Relaxed structures: Fm-3m Ir(111) on Pm-3m TiIr3(111)

4 cells of Ir(111) on 1 of TiIr3(111), with [01-1] along [10-1]; the film is strained by +0.2% and +0.2% in the plane and +0.1% along its normal. The learned potential PET-MAD placed the film on the substrate, for up to three pairs of terminations. DFT then relaxed up to 6 Å on each side of the interface, with the rest of the substrate held and the rest of the film rigid, and the same atoms of each slab alone.

The strained slab of Fm-3m Ir(111) alone (Ir24), relaxed in r2SCAN+rVV10:
24
Lattice="5.4317 0 0 -2.7159 4.704 0 0 0 24" pbc="T T F"
Ir 1.371 0.774 6.53
Ir 4.087 0.774 6.53
Ir 0.013 3.126 6.53
Ir 2.729 3.126 6.53
Ir -0.007 1.57 8.694
Ir 2.709 1.57 8.694
Ir -1.364 3.922 8.694
Ir 1.352 3.922 8.694
Ir 2.705 0.005 10.894
Ir 5.42 0.005 10.894
Ir 1.347 2.357 10.894
Ir 4.062 2.357 10.894
Ir 1.353 0.784 13.118
Ir 4.069 0.784 13.118
Ir -0.005 3.136 13.118
Ir 2.711 3.136 13.118
Ir -0.003 1.57 15.317
Ir 2.713 1.57 15.317
Ir -1.361 3.922 15.317
Ir 1.355 3.922 15.317
Ir -0.002 0.003 17.476
Ir 2.714 0.003 17.476
Ir -1.36 2.355 17.476
Ir 1.356 2.355 17.476
